Relaxed structures: Im-3m Li(100) on Pbcn V2C(110)

6 cells of Li(100) on 2 of V2C(110), with [01-1] along [001]; the film is strained by +1.7% and −1.0% in the plane and −0.3% along its normal. The learned potential PET-MAD placed the film on the substrate, for up to three pairs of terminations. DFT then relaxed up to 6 Å on each side of the interface, with the rest of the substrate held and the rest of the film rigid, and the same atoms of each slab alone.

The interface (C32Li42V64), relaxed in r2SCAN+rVV10:
138
Lattice="4.997 0 0 0 14.5876 0 0 0 38.4" pbc="T T F"
V 0.065 2.367 7.074
V 2.433 6.012 7.073
V 0.065 9.661 7.074
V 2.433 13.306 7.073
V 2.068 0.983 7.784
V 0.432 4.63 7.784
V 2.068 8.277 7.784
V 0.432 11.924 7.784
C 3.742 1.765 8.438
V 2.838 3.602 8.449
C 3.756 5.414 8.436
V 4.665 7.248 8.448
C 3.742 9.059 8.438
V 2.838 10.896 8.449
C 3.756 12.708 8.436
V 4.665 14.541 8.448
C 1.259 0.63 9.515
V 0.37 2.442 9.473
C 1.244 4.274 9.514
V 2.13 6.09 9.474
C 1.259 7.923 9.515
V 0.37 9.736 9.473
C 1.244 11.568 9.514
V 2.13 13.383 9.474
V 2.92 1.405 10.31
V 4.579 5.049 10.308
V 2.92 8.699 10.31
V 4.579 12.342 10.308
V 0.363 0.157 11.225
V 2.137 3.804 11.226
V 0.363 7.451 11.225
V 2.137 11.098 11.226
C 3.743 0.923 12.094
V 4.62 2.755 12.069
C 3.753 4.571 12.093
V 2.876 6.402 12.068
C 3.743 8.216 12.094
V 4.62 10.049 12.069
C 3.753 11.864 12.093
V 2.876 13.696 12.068
V 2.12 1.587 13.034
C 1.249 3.424 12.977
V 0.379 5.233 13.034
C 1.249 7.07 12.977
V 2.12 8.88 13.034
C 1.249 10.717 12.977
V 0.379 12.527 13.034
C 1.249 14.364 12.977
V 4.618 0.532 13.862
V 2.877 4.179 13.862
V 4.618 7.826 13.862
V 2.877 11.473 13.862
V 0.379 2.932 14.748
V 2.12 6.579 14.748
V 0.379 10.226 14.748
V 2.12 13.873 14.748
C 3.75 0.046 15.632
V 2.881 1.884 15.58
C 3.752 3.692 15.633
V 4.616 5.532 15.577
C 3.744 7.34 15.632
V 2.879 9.18 15.575
C 3.753 10.986 15.632
V 4.619 12.826 15.578
C 1.26 2.555 16.523
C 1.237 6.202 16.521
C 1.263 9.847 16.521
C 1.241 13.49 16.523
V 0.373 0.724 16.584
V 2.133 4.373 16.575
V 0.365 8.02 16.577
V 2.135 11.666 16.577
V 4.648 3.33 17.39
V 2.844 6.98 17.384
V 4.655 10.621 17.383
V 2.853 14.263 17.383
V 2.112 9.417 18.349
V 2.095 2.138 18.359
V 0.388 5.768 18.351
V 0.415 13.066 18.367
V 4.546 1.042 19.062
V 2.938 4.679 19.064
V 4.551 8.328 19.075
V 2.964 11.979 19.084
C 3.729 2.84 19.197
C 3.757 6.482 19.186
C 3.739 10.131 19.184
C 3.776 13.78 19.197
V 2.026 14.425 19.811
V 0.456 3.473 19.89
V 2.04 7.13 19.876
V 0.456 10.782 19.876
C 1.127 1.573 20.089
C 1.349 5.233 20.058
C 1.153 8.89 20.062
C 1.383 12.521 20.104
Li 2.881 2.281 20.985
Li 4.604 5.978 20.967
Li 2.837 9.772 20.994
Li 4.686 13.373 21.015
Li 2.108 4.929 21.91
Li 0.413 8.52 21.887
Li 2.262 12.462 21.995
Li 0.625 1.283 22.077
Li 0.021 11.01 22.956
Li 2.895 7.861 23.057
Li 3.916 3.487 23.339
Li 0.371 5.97 23.588
Li 3.114 0.555 23.929
Li 1.208 3.088 24.482
Li 2.784 10.687 24.529
Li 0.553 13.384 24.488
Li 0.451 8.485 24.815
Li 2.935 5.826 24.907
Li 0.552 1.015 26.432
Li 3.05 3.446 26.432
Li 0.552 5.878 26.432
Li 3.05 8.309 26.432
Li 0.552 10.74 26.432
Li 3.05 13.171 26.432
Li 3.048 1.017 28.111
Li 0.549 3.448 28.111
Li 3.048 5.88 28.111
Li 0.549 8.311 28.111
Li 3.048 10.742 28.111
Li 0.549 13.173 28.111
Li 0.548 1.022 29.778
Li 3.047 3.453 29.778
Li 0.548 5.884 29.778
Li 3.047 8.316 29.778
Li 0.548 10.747 29.778
Li 3.047 13.178 29.778
Li 3.043 1.023 31.621
Li 0.544 3.455 31.621
Li 3.043 5.886 31.621
Li 0.544 8.317 31.621
Li 3.043 10.748 31.621
Li 0.544 13.18 31.621

The strained slab of Im-3m Li(100) alone (Li42), relaxed in r2SCAN+rVV10:
42
Lattice="4.997 0 0 0 14.5876 0 0 0 24" pbc="T T F"
Li 3.146 0.994 6.827
Li 0.65 3.427 6.829
Li 3.15 5.86 6.828
Li 0.653 8.274 6.837
Li 3.147 10.678 6.831
Li 0.65 13.132 6.826
Li 0.647 0.981 8.658
Li 3.151 3.421 8.663
Li 0.649 5.844 8.671
Li 3.151 8.28 8.668
Li 0.646 10.711 8.666
Li 3.15 13.135 8.655
Li 3.15 0.979 10.316
Li 0.648 3.408 10.323
Li 3.151 5.838 10.327
Li 0.65 8.275 10.317
Li 3.148 10.705 10.323
Li 0.649 13.136 10.322
Li 0.652 0.976 11.985
Li 3.15 3.407 11.985
Li 0.652 5.838 11.985
Li 3.15 8.27 11.985
Li 0.652 10.701 11.985
Li 3.15 13.132 11.985
Li 3.148 0.978 13.664
Li 0.649 3.409 13.664
Li 3.148 5.84 13.664
Li 0.649 8.272 13.664
Li 3.148 10.703 13.664
Li 0.649 13.134 13.664
Li 0.648 0.983 15.331
Li 3.147 3.414 15.331
Li 0.648 5.845 15.331
Li 3.147 8.277 15.331
Li 0.648 10.708 15.331
Li 3.147 13.139 15.331
Li 3.143 0.984 17.174
Li 0.644 3.415 17.174
Li 3.143 5.847 17.174
Li 0.644 8.278 17.174
Li 3.143 10.709 17.174
Li 0.644 13.14 17.174

The interface (C32Li42V64), relaxed in r2SCAN+rVV10:
138
Lattice="4.997 0 0 0 14.5876 0 0 0 38.4" pbc="T T F"
V 2.119 1.084 7.053
V 0.383 4.744 7.053
V 2.119 8.378 7.053
V 0.383 12.037 7.053
C 3.785 1.781 7.601
C 3.711 5.429 7.603
C 3.785 9.075 7.601
C 3.711 12.723 7.603
V 2.959 3.584 7.884
V 4.543 7.229 7.888
V 2.959 10.878 7.884
V 4.543 14.523 7.888
V 0.412 2.427 8.593
V 2.09 6.074 8.596
V 0.412 9.72 8.593
V 2.09 13.367 8.596
C 1.257 0.61 8.697
C 1.245 4.255 8.693
C 1.257 7.903 8.697
C 1.245 11.549 8.693
V 2.92 1.356 9.543
V 4.579 5.002 9.543
V 2.92 8.65 9.543
V 4.579 12.296 9.543
V 0.382 0.175 10.43
V 2.118 3.822 10.429
V 0.382 7.469 10.43
V 2.118 11.116 10.429
C 3.748 0.918 11.313
V 4.625 2.754 11.262
C 3.748 4.566 11.313
V 2.871 6.401 11.263
C 3.748 8.212 11.313
V 4.625 10.048 11.262
C 3.748 11.86 11.313
V 2.871 13.695 11.263
V 2.12 1.587 12.248
C 1.249 3.424 12.191
V 0.379 5.233 12.248
C 1.249 7.07 12.191
V 2.12 8.88 12.248
C 1.249 10.717 12.191
V 0.379 12.527 12.248
C 1.249 14.364 12.191
V 4.618 0.532 13.076
V 2.877 4.179 13.076
V 4.618 7.826 13.076
V 2.877 11.473 13.076
V 0.379 2.932 13.962
V 2.12 6.579 13.962
V 0.379 10.226 13.962
V 2.12 13.873 13.962
C 3.748 0.041 14.847
V 2.877 1.877 14.79
C 3.748 3.687 14.847
V 4.618 5.524 14.79
C 3.748 7.334 14.847
V 2.877 9.171 14.79
C 3.748 10.981 14.847
V 4.618 12.818 14.79
C 1.255 2.556 15.73
C 1.242 6.203 15.728
C 1.257 9.849 15.727
C 1.244 13.496 15.728
V 0.377 0.719 15.785
V 2.123 4.367 15.792
V 0.374 8.015 15.789
V 2.125 11.661 15.787
V 4.622 3.3 16.618
V 2.867 6.952 16.618
V 4.629 10.595 16.614
V 2.874 14.242 16.616
V 2.131 2.081 17.492
V 0.353 5.738 17.485
V 2.132 9.383 17.49
V 0.388 13.03 17.495
V 4.658 1.051 18.388
C 3.755 2.86 18.372
V 2.838 4.698 18.397
C 3.725 6.519 18.364
V 4.656 8.349 18.41
C 3.761 10.163 18.355
V 2.858 12.001 18.383
C 3.749 13.811 18.355
V 0.434 3.502 19.23
V 0.418 10.824 19.238
C 1.205 5.356 19.347
V 2.061 7.165 19.253
V 2.095 14.455 19.263
C 1.274 1.696 19.372
C 1.284 9.022 19.37
C 1.252 12.645 19.399
V 4.589 6.097 20.044
V 2.903 9.769 20.043
V 4.604 13.366 20.03
V 2.891 2.434 20.06
Li 0.365 1.231 21.112
Li 2.03 4.963 21.111
Li 0.433 8.76 21.187
Li 2.193 12.287 21.178
Li 4.549 3.894 21.881
Li 2.988 7.502 21.909
Li 3.015 0.177 22.145
Li 4.904 11.374 22.152
Li 1.55 2.635 23.052
Li 0.51 6.79 23.055
Li 2.703 9.917 23.059
Li 3.048 5.037 23.544
Li 0.573 14.158 23.807
Li 3.763 2.103 24.326
Li 3.072 12.361 24.343
Li 0.42 9.553 24.495
Li 3.083 7.431 24.797
Li 0.592 4.759 24.858
Li 0.657 2.373 26.322
Li 3.155 4.805 26.322
Li 0.657 7.236 26.322
Li 3.155 9.667 26.322
Li 0.657 12.098 26.322
Li 3.155 14.53 26.322
Li 3.153 2.375 28.001
Li 0.654 4.807 28.001
Li 3.153 7.238 28.001
Li 0.654 9.669 28.001
Li 3.153 12.1 28.001
Li 0.654 14.532 28.001
Li 0.653 2.38 29.668
Li 3.152 4.811 29.668
Li 0.653 7.243 29.668
Li 3.152 9.674 29.668
Li 0.653 12.105 29.668
Li 3.152 14.537 29.668
Li 3.148 2.382 31.511
Li 0.649 4.813 31.511
Li 3.148 7.244 31.511
Li 0.649 9.675 31.511
Li 3.148 12.107 31.511
Li 0.649 14.538 31.511

The interface (C32Li42V64), relaxed in r2SCAN+rVV10:
138
Lattice="4.997 0 0 0 14.5876 0 0 0 38.4" pbc="T T F"
C 3.866 1.884 7.079
C 3.63 5.527 7.078
C 3.866 9.178 7.079
C 3.63 12.821 7.078
V 4.492 0.021 7.199
V 3.002 3.667 7.197
V 4.492 7.314 7.199
V 3.002 10.961 7.197
C 1.235 0.598 7.861
C 1.265 4.245 7.862
C 1.235 7.892 7.861
C 1.265 11.539 7.862
V 0.46 2.433 8.03
V 2.04 6.079 8.031
V 0.46 9.726 8.03
V 2.04 13.373 8.031
V 2.886 1.327 8.736
V 4.612 4.973 8.736
V 2.886 8.62 8.736
V 4.612 12.267 8.736
V 0.358 0.169 9.705
V 2.143 3.816 9.705
V 0.358 7.463 9.705
V 2.143 11.109 9.705
V 4.634 2.741 10.513
V 2.863 6.388 10.512
V 4.634 10.035 10.513
V 2.863 13.682 10.512
C 3.733 0.919 10.561
C 3.764 4.566 10.562
C 3.733 8.213 10.561
C 3.764 11.86 10.562
V 2.118 1.576 11.499
C 1.256 3.413 11.461
V 0.382 5.222 11.497
C 1.243 7.06 11.461
V 2.118 8.87 11.499
C 1.256 10.707 11.461
V 0.382 12.516 11.497
C 1.243 14.354 11.461
V 4.618 0.532 12.332
V 2.877 4.179 12.332
V 4.618 7.826 12.332
V 2.877 11.473 12.332
V 0.379 2.932 13.218
V 2.12 6.579 13.218
V 0.379 10.226 13.218
V 2.12 13.873 13.218
V 2.877 1.877 14.046
V 4.618 5.524 14.046
V 2.877 9.171 14.046
V 4.618 12.818 14.046
C 3.748 0.041 14.102
C 3.748 3.687 14.102
C 3.748 7.334 14.102
C 3.748 10.981 14.102
V 0.376 0.723 15.024
C 1.254 2.558 14.988
V 2.124 4.368 15.025
C 1.246 6.206 14.981
V 0.375 8.018 15.025
C 1.249 9.854 14.988
V 2.121 11.663 15.024
C 1.246 13.5 14.982
V 4.623 3.314 15.873
V 2.873 6.966 15.866
V 4.612 10.61 15.879
V 2.873 14.258 15.869
V 2.091 2.064 16.774
V 0.422 5.713 16.76
V 2.057 9.368 16.779
V 0.413 13.005 16.761
V 4.644 1.053 17.621
C 3.728 2.855 17.615
V 2.87 4.693 17.601
C 3.778 6.499 17.585
V 4.611 8.35 17.613
C 3.703 10.155 17.62
V 2.857 11.99 17.609
C 3.767 13.806 17.595
V 2.132 7.193 18.544
C 1.291 1.735 18.608
V 0.377 3.549 18.573
C 1.247 5.374 18.589
C 1.237 9.01 18.628
V 0.343 10.834 18.619
C 1.222 12.661 18.591
V 2.136 14.472 18.608
V 4.598 6.148 19.336
V 4.584 13.45 19.337
V 2.919 2.531 19.384
V 2.863 9.805 19.375
V 0.073 1.145 20.046
V 4.921 8.441 20.029
V 2.475 12.154 20.045
V 2.495 4.861 20.053
Li 2.253 7.448 21.244
Li 2.82 0.281 21.295
Li 0.322 3.539 21.282
Li 4.677 10.899 21.309
Li 0.619 13.318 21.823
Li 4.569 5.925 22.023
Li 1.954 10.175 22.303
Li 3.065 2.884 22.424
Li 4.245 8.409 22.916
Li 0.671 1.091 23.017
Li 3.292 12.828 22.953
Li 1.883 5.472 23.101
Li 1.476 8.024 24.547
Li 3.438 0.705 24.588
Li 1.074 12.83 24.62
Li 1.037 3.285 24.669
Li 3.851 10.56 24.662
Li 3.955 5.633 24.773
Li 1.225 0.758 26.379
Li 3.723 3.19 26.379
Li 1.225 5.621 26.379
Li 3.723 8.052 26.379
Li 1.225 10.483 26.379
Li 3.723 12.915 26.379
Li 3.721 0.76 28.058
Li 1.222 3.192 28.058
Li 3.721 5.623 28.058
Li 1.222 8.054 28.058
Li 3.721 10.486 28.058
Li 1.222 12.917 28.058
Li 1.221 0.765 29.725
Li 3.72 3.196 29.725
Li 1.221 5.628 29.725
Li 3.72 8.059 29.725
Li 1.221 10.49 29.725
Li 3.72 12.922 29.725
Li 3.716 0.767 31.568
Li 1.217 3.198 31.568
Li 3.716 5.629 31.568
Li 1.217 8.06 31.568
Li 3.716 10.492 31.568
Li 1.217 12.923 31.568
